Relaxed structures from a DFT study of a 3-layer stack of MoS2 in AbA BcB CaC stacking; sites lettered from the bottom, anions in capitals

They can include metastable forms, forms that only their symmetry keeps from distorting, and reference structures, such as a clean host or a free molecule. Many lattices were held, and may come from another functional.

A free-standing sheet (3 Mo and 6 S atoms), relaxed in r2SCAN+rVV10:
9
Lattice="2.7463 -1.5856 0 2.7463 1.5856 0 0 0 30" pbc="T T F"
S 0 0 7.222
Mo 1.831 0 8.78
S 0 0 10.339
S 1.831 0 13.442
Mo 3.662 0 14.999
S 1.831 0 16.558
S 3.662 0 19.662
Mo 0 0 21.22
S 3.662 0 22.779

A free-standing sheet (3 Mo and 6 S atoms), relaxed in rev-vdW-DF2:
9
Lattice="2.7394 -1.5816 0 2.7394 1.5816 0 0 0 30" pbc="T T F"
S 0 0 7.268
Mo 1.826 0 8.839
S 0 0 10.411
S 1.826 0 13.428
Mo 3.653 0 14.999
S 1.826 0 16.572
S 3.653 0 19.589
Mo 0 0 21.161
S 3.653 0 22.732

A free-standing sheet (3 Mo and 6 S atoms), relaxed in LDA:
9
Lattice="2.7023 -1.5602 0 2.7023 1.5602 0 0 0 30" pbc="T T F"
S 0 0 7.436
Mo 1.802 0 8.993
S 0 0 10.552
S 1.802 0 13.442
Mo 3.603 0 14.999
S 1.802 0 16.558
S 3.603 0 19.449
Mo 0 0 21.007
S 3.603 0 22.564
